Relaxed structures: P63/mmc GaS(0001) on R-3m NaInSe2(10-11)

10 cells of GaS(0001) on 4 of NaInSe2(10-11), with [11-20] along [01-1-1]; the film is strained by +4.1% and −3.5% in the plane and +0.0% along its normal. The learned potential PET-MAD placed the film on the substrate, for up to three pairs of terminations. DFT then relaxed up to 6 Å on each side of the interface, with the rest of the substrate held and the rest of the film rigid, and the same atoms of each slab alone.

The interface (60 Ga, 28 In, 28 Na, 60 S and 56 Se atoms), relaxed in r2SCAN+rVV10:
232
Lattice="-1.9897 6.9924 0 -13.9282 -6.9924 0 0 0 60.48" pbc="T T F"
Na -13.97 -3.709 7.22
Na -8.001 3.283 7.22
Se -11.946 -1.767 7.625
Se -3.987 -1.767 7.625
Se -7.928 -1.636 7.557
Se -1.958 5.357 7.557
In -13.897 -0.376 8.78
In -9.959 -0.428 8.789
In -5.938 -0.376 8.78
In -2 -0.428 8.789
Se -13.947 -5.488 9.442
Se -7.978 1.504 9.442
Se -11.92 1.447 9.472
Se -3.961 1.447 9.472
Na -11.897 -3.397 10.195
Na -8 -3.371 10.175
Na -5.928 3.595 10.195
Na -2.031 3.622 10.175
Se -13.951 -1.365 11.257
Se -9.928 -1.374 11.266
Se -5.992 -1.365 11.257
Se -3.959 5.618 11.266
In -11.942 0.407 12.02
In -3.983 0.407 12.02
In -13.926 -6.574 12.051
In -7.957 0.418 12.051
Se -11.938 -4.896 12.909
Se -9.949 2.096 12.909
Se -5.969 2.096 12.909
Se -1.99 2.096 12.909
Na -13.928 -2.831 13.729
Na -9.949 -2.831 13.729
Na -5.969 -2.831 13.729
Na -3.979 4.161 13.729
Se -11.938 -0.765 14.55
Se -7.959 -0.765 14.55
Se -3.98 -0.765 14.55
Se -1.99 6.227 14.55
In -13.928 0.948 15.429
In -9.949 0.948 15.429
In -5.969 0.948 15.429
In -1.99 0.948 15.429
Se -13.928 -4.33 16.308
Se -9.949 -4.33 16.308
Se -7.959 2.662 16.308
Se -3.979 2.662 16.308
Na -11.938 -2.265 17.129
Na -7.959 -2.265 17.129
Na -5.969 4.728 17.129
Na -1.99 4.728 17.129
Se -13.928 -0.199 17.949
Se -9.949 -0.199 17.949
Se -5.969 -0.199 17.949
Se -1.99 -0.199 17.949
In -13.928 -5.478 18.828
In -11.938 1.514 18.828
In -7.959 1.514 18.828
In -3.979 1.514 18.828
Se -11.938 -3.764 19.708
Se -7.959 -3.764 19.708
Se -5.969 3.228 19.708
Se -1.99 3.228 19.708
Na -13.928 -1.699 20.528
Na -9.949 -1.699 20.528
Na -5.969 -1.699 20.528
Na -3.979 5.294 20.528
Se -13.928 -6.625 21.349
Se -11.938 0.367 21.349
Se -7.959 0.367 21.349
Se -3.979 0.367 21.349
In -11.938 -4.912 22.228
In -9.949 2.081 22.228
In -5.969 2.081 22.228
In -1.99 2.081 22.228
Se -13.928 -3.198 23.107
Se -9.949 -3.198 23.107
Se -7.959 3.794 23.107
Se -3.979 3.794 23.107
Na -11.938 -1.132 23.928
Na -7.959 -1.132 23.928
Na -3.979 -1.132 23.928
Na -1.99 5.86 23.928
Se -13.928 0.933 24.748
Se -9.949 0.933 24.748
Se -5.969 0.933 24.748
Se -1.99 0.933 24.748
In -13.928 -4.368 25.634
In -9.949 -4.37 25.604
In -7.955 2.623 25.637
In -3.982 2.616 25.599
Se -11.921 -2.592 26.395
Se -7.974 -2.582 26.4
Se -5.945 4.396 26.408
Se -2.012 4.408 26.39
Na -9.925 -0.563 27.478
Na -6.003 -0.569 27.487
Na -1.948 -0.583 27.499
Na -13.962 -0.548 27.464
Se -13.944 -5.402 28.208
Se -3.966 1.51 28.232
Se -7.98 1.571 28.195
Se -11.928 1.55 28.259
In -1.972 3.441 28.848
In -11.959 -3.552 28.867
In -7.947 -3.541 28.864
In -5.979 3.384 28.863
Se -13.928 -2.165 29.985
Se -9.969 -2.219 30.01
Se -5.932 -2.23 30.028
Se -3.982 4.684 30.05
Na -11.936 -0.163 30.611
Na -3.941 -0.186 30.59
S -9.195 -3.795 33.211
S -12.569 -3.083 33.2
S -3.457 -1.649 33.239
S -6.832 -0.954 33.218
S -10.211 -0.265 33.232
S -13.564 0.421 33.215
S -1.044 1.121 33.182
S -4.429 1.802 33.196
S -7.818 2.514 33.176
S -2.042 4.619 33.185
Ga -5.909 3.253 34.248
Ga -13.052 -5.12 34.263
Ga -7.274 -3.028 34.257
Ga -10.655 -2.349 34.27
Ga -14.048 -1.658 34.259
Ga -4.925 -0.229 34.318
Ga -8.271 0.49 34.285
Ga -11.651 1.18 34.32
Ga -2.496 2.573 34.257
Ga -3.486 6.06 34.266
Ga -13.052 -5.128 36.709
Ga -7.278 -3.03 36.701
Ga -10.661 -2.328 36.708
Ga -14.044 -1.629 36.702
Ga -4.897 -0.225 36.734
Ga -8.28 0.472 36.716
Ga -11.661 1.17 36.735
Ga -2.505 2.565 36.704
Ga -5.889 3.263 36.701
Ga -3.498 6.065 36.706
S -9.205 -3.771 37.779
S -12.588 -3.072 37.779
S -3.435 -1.673 37.779
S -6.818 -0.974 37.779
S -10.2 -0.275 37.779
S -13.583 0.424 37.779
S -1.047 1.124 37.779
S -4.43 1.823 37.779
S -7.812 2.522 37.779
S -2.042 4.62 37.779
S -13.051 -5.108 40.939
S -7.281 -3.011 40.939
S -10.664 -2.311 40.939
S -14.046 -1.612 40.939
S -4.893 -0.214 40.939
S -8.276 0.486 40.939
S -11.658 1.185 40.939
S -2.505 2.583 40.939
S -5.888 3.283 40.939
S -3.5 6.08 40.939
Ga -9.205 -3.753 42.007
Ga -12.588 -3.054 42.007
Ga -3.435 -1.655 42.007
Ga -6.817 -0.956 42.007
Ga -10.2 -0.257 42.007
Ga -13.582 0.443 42.007
Ga -1.047 1.142 42.007
Ga -4.43 1.841 42.007
Ga -7.812 2.54 42.007
Ga -2.042 4.638 42.007
Ga -9.21 -3.75 44.444
Ga -12.592 -3.051 44.444
Ga -3.439 -1.653 44.444
Ga -6.822 -0.953 44.444
Ga -10.204 -0.254 44.444
Ga -13.587 0.445 44.444
Ga -1.052 1.144 44.444
Ga -4.434 1.843 44.444
Ga -7.817 2.543 44.444
Ga -2.046 4.64 44.444
S -13.057 -5.107 45.513
S -7.287 -3.009 45.513
S -10.669 -2.31 45.513
S -14.052 -1.611 45.513
S -4.899 -0.212 45.513
S -8.282 0.487 45.513
S -11.664 1.186 45.513
S -2.511 2.585 45.513
S -5.894 3.284 45.513
S -3.506 6.081 45.513
S -9.211 -3.772 48.674
S -12.594 -3.073 48.674
S -3.441 -1.674 48.674
S -6.823 -0.975 48.674
S -10.206 -0.276 48.674
S -13.588 0.424 48.674
S -1.053 1.123 48.674
S -4.436 1.822 48.674
S -7.818 2.521 48.674
S -2.048 4.619 48.674
Ga -13.059 -5.126 49.742
Ga -7.289 -3.028 49.742
Ga -10.672 -2.329 49.742
Ga -14.054 -1.63 49.742
Ga -4.901 -0.231 49.742
Ga -8.284 0.468 49.742
Ga -11.667 1.167 49.742
Ga -2.514 2.566 49.742
Ga -5.896 3.265 49.742
Ga -3.509 6.062 49.742
Ga -13.055 -5.129 52.186
Ga -7.285 -3.031 52.186
Ga -10.668 -2.332 52.186
Ga -14.05 -1.632 52.186
Ga -4.898 -0.234 52.186
Ga -8.28 0.465 52.186
Ga -11.663 1.164 52.186
Ga -2.51 2.563 52.186
Ga -5.892 3.262 52.186
Ga -3.505 6.059 52.186
S -9.209 -3.773 53.26
S -12.592 -3.074 53.26
S -3.439 -1.675 53.26
S -6.821 -0.976 53.26
S -10.204 -0.277 53.26
S -13.586 0.422 53.26
S -1.051 1.122 53.26
S -4.434 1.821 53.26
S -7.816 2.52 53.26
S -2.046 4.618 53.26

The strained slab of P63/mmc GaS(0001) alone (60 Ga and 60 S atoms), relaxed in r2SCAN+rVV10:
120
Lattice="-1.9897 6.9924 0 -13.9282 -6.9924 0 0 0 33.6" pbc="T T F"
S -9.203 -3.772 6.769
S -12.586 -3.074 6.769
S -3.432 -1.676 6.767
S -6.816 -0.977 6.768
S -10.197 -0.278 6.769
S -13.581 0.423 6.769
S -1.046 1.121 6.768
S -4.427 1.82 6.768
S -7.81 2.52 6.77
S -2.039 4.618 6.768
Ga -13.051 -5.13 7.842
Ga -7.28 -3.033 7.843
Ga -10.662 -2.333 7.843
Ga -14.046 -1.632 7.843
Ga -4.892 -0.235 7.841
Ga -8.275 0.464 7.843
Ga -11.657 1.163 7.842
Ga -2.505 2.561 7.843
Ga -5.886 3.259 7.843
Ga -3.5 6.057 7.842
Ga -13.049 -5.127 10.285
Ga -7.277 -3.029 10.286
Ga -10.661 -2.33 10.286
Ga -14.044 -1.63 10.285
Ga -4.891 -0.232 10.285
Ga -8.274 0.467 10.285
Ga -11.656 1.166 10.285
Ga -2.503 2.565 10.285
Ga -5.886 3.263 10.284
Ga -3.498 6.061 10.285
S -9.204 -3.772 11.352
S -12.586 -3.072 11.352
S -3.433 -1.674 11.352
S -6.816 -0.975 11.352
S -10.198 -0.275 11.352
S -13.581 0.424 11.352
S -1.046 1.123 11.352
S -4.428 1.822 11.352
S -7.811 2.521 11.352
S -2.04 4.619 11.352
S -13.049 -5.109 14.512
S -7.279 -3.011 14.512
S -10.662 -2.312 14.512
S -14.044 -1.613 14.512
S -4.891 -0.214 14.512
S -8.274 0.485 14.512
S -11.657 1.184 14.512
S -2.504 2.583 14.512
S -5.886 3.282 14.512
S -3.499 6.079 14.512
Ga -9.203 -3.753 15.58
Ga -12.586 -3.054 15.58
Ga -3.433 -1.656 15.58
Ga -6.816 -0.957 15.58
Ga -10.198 -0.257 15.58
Ga -13.581 0.442 15.58
Ga -1.045 1.141 15.58
Ga -4.428 1.84 15.58
Ga -7.811 2.54 15.58
Ga -2.04 4.637 15.58
Ga -9.208 -3.751 18.017
Ga -12.59 -3.052 18.017
Ga -3.437 -1.653 18.017
Ga -6.82 -0.954 18.017
Ga -10.203 -0.255 18.017
Ga -13.585 0.444 18.017
Ga -1.05 1.144 18.017
Ga -4.432 1.843 18.017
Ga -7.815 2.542 18.017
Ga -2.045 4.64 18.017
S -13.055 -5.108 19.086
S -7.285 -3.01 19.086
S -10.668 -2.311 19.086
S -14.05 -1.611 19.086
S -4.897 -0.213 19.086
S -8.28 0.486 19.086
S -11.663 1.186 19.086
S -2.51 2.584 19.086
S -5.892 3.283 19.086
S -3.505 6.08 19.086
S -9.209 -3.773 22.246
S -12.592 -3.073 22.246
S -3.439 -1.675 22.246
S -6.822 -0.976 22.246
S -10.204 -0.276 22.246
S -13.587 0.423 22.246
S -1.051 1.122 22.246
S -4.434 1.821 22.246
S -7.816 2.52 22.246
S -2.046 4.618 22.246
Ga -13.058 -5.127 23.314
Ga -7.287 -3.029 23.314
Ga -10.67 -2.329 23.314
Ga -14.053 -1.63 23.314
Ga -4.9 -0.232 23.314
Ga -8.282 0.467 23.314
Ga -11.665 1.167 23.314
Ga -2.512 2.565 23.314
Ga -5.895 3.264 23.314
Ga -3.507 6.061 23.314
Ga -13.054 -5.129 25.759
Ga -7.284 -3.032 25.759
Ga -10.666 -2.333 25.759
Ga -14.049 -1.633 25.759
Ga -4.896 -0.235 25.759
Ga -8.278 0.464 25.759
Ga -11.661 1.164 25.759
Ga -2.508 2.562 25.759
Ga -5.891 3.261 25.759
Ga -3.503 6.058 25.759
S -9.207 -3.774 26.833
S -12.59 -3.075 26.833
S -3.437 -1.676 26.833
S -6.82 -0.977 26.833
S -10.202 -0.278 26.833
S -13.585 0.422 26.833
S -1.049 1.121 26.833
S -4.432 1.82 26.833
S -7.814 2.519 26.833
S -2.044 4.617 26.833
